Relaxed structures: P42/mnm MoO2(001) on R-3c Al2O3(01-12)

1 cell of MoO2(001) on 1 of Al2O3(01-12), with [010] along [2-1-10]; the film is strained by +4.1% and −3.3% in the plane and +0.0% along its normal. The learned potential PET-MAD placed the film on the substrate, for up to three pairs of terminations. DFT then relaxed up to 6 Å on each side of the interface, with the rest of the substrate held and the rest of the film rigid, and the same atoms of each slab alone.

The interface (20 Al, 9 Mo and 48 O atoms), relaxed in r2SCAN+rVV10:
77
Lattice="4.7491 0 0 0 5.1145 0 0 0 43.2" pbc="T T F"
O 3.141 1.017 7.428
O 3.983 3.575 7.43
Al 4.614 0.123 7.837
Al 2.51 2.68 7.837
O 0.93 1.597 8.343
O 1.445 4.154 8.343
Al 2.357 0.474 9.118
Al 0.019 3.032 9.119
O 3.11 2.291 9.567
O 4.014 4.849 9.568
O 1.638 0.562 10.844
O 0.736 3.118 10.845
Al 2.376 2.348 11.23
Al 4.748 4.905 11.231
O 3.829 1.233 11.938
O 3.295 3.791 11.938
Al 2.375 0.119 12.646
Al 0 2.676 12.646
O 1.647 1.909 13.001
O 0.727 4.466 13.001
O 3.102 0.206 14.346
O 4.022 2.763 14.346
Al 2.375 1.996 14.702
Al 0 4.553 14.702
O 0.92 0.881 15.41
O 1.454 3.438 15.41
Al 0 2.323 16.118
Al 2.375 4.881 16.118
O 3.102 1.556 16.473
O 4.022 4.114 16.473
O 0.727 2.411 17.818
O 1.647 4.968 17.818
Al 2.375 1.643 18.174
Al 0 4.201 18.174
O 3.828 0.526 18.881
O 3.292 3.086 18.883
Al 0.003 1.968 19.576
Al 2.373 4.528 19.603
O 1.646 1.202 19.956
O 0.727 3.758 19.954
O 4.032 2.04 21.264
O 3.096 4.615 21.309
Al 2.385 1.317 21.648
Al 4.731 3.808 21.658
O 0.903 0.124 22.386
O 1.423 2.717 22.397
Al 0.02 1.556 23.026
Al 2.354 4.264 23.117
O 3.038 0.921 23.396
O 3.971 3.353 23.401
O 0.199 1.313 24.895
O 1.964 3.861 24.884
Mo 3.324 2.401 25.093
O 4.327 3.694 26.22
O 2.389 1.229 26.277
Mo 0.958 5.013 26.306
Mo 3.356 2.481 27.537
O 4.71 1.066 27.585
O 1.996 3.887 27.573
Mo 0.975 5.032 28.835
O 2.313 1.39 28.947
O 4.386 3.557 28.933
O 4.652 0.996 30.316
Mo 3.35 2.471 30.317
O 2.045 3.95 30.318
O 2.271 1.414 31.715
O 4.426 3.526 31.715
Mo 0.976 5.028 31.893
O 4.609 0.969 33.126
Mo 3.352 2.469 33.114
O 2.089 3.969 33.125
O 2.223 1.41 34.408
O 4.477 3.531 34.407
Mo 0.979 5.027 34.441
Mo 3.35 2.471 35.55
O 4.577 1.093 35.801
O 2.127 3.857 35.8

The strained slab of P42/mnm MoO2(001) alone (9 Mo and 18 O atoms), relaxed in r2SCAN+rVV10:
27
Lattice="4.7491 0 0 0 5.1145 0 0 0 24" pbc="T T F"
O 4.603 1.096 6.593
O 2.119 3.832 6.593
Mo 3.361 2.464 6.79
O 2.261 1.387 7.942
O 4.461 3.541 7.942
Mo 0.986 5.021 7.959
O 4.634 0.978 9.247
O 2.088 3.95 9.247
Mo 3.361 2.464 9.329
Mo 0.987 5.021 10.507
O 2.267 1.385 10.614
O 4.454 3.543 10.614
O 4.664 0.987 11.956
Mo 3.362 2.463 11.957
O 2.057 3.941 11.958
O 2.283 1.405 13.355
O 4.438 3.517 13.355
Mo 0.988 5.02 13.533
O 4.62 0.961 14.766
Mo 3.364 2.46 14.754
O 2.101 3.961 14.765
O 2.235 1.402 16.048
O 4.489 3.522 16.048
Mo 0.991 5.019 16.081
Mo 3.362 2.462 17.191
O 4.589 1.085 17.441
O 2.139 3.849 17.44
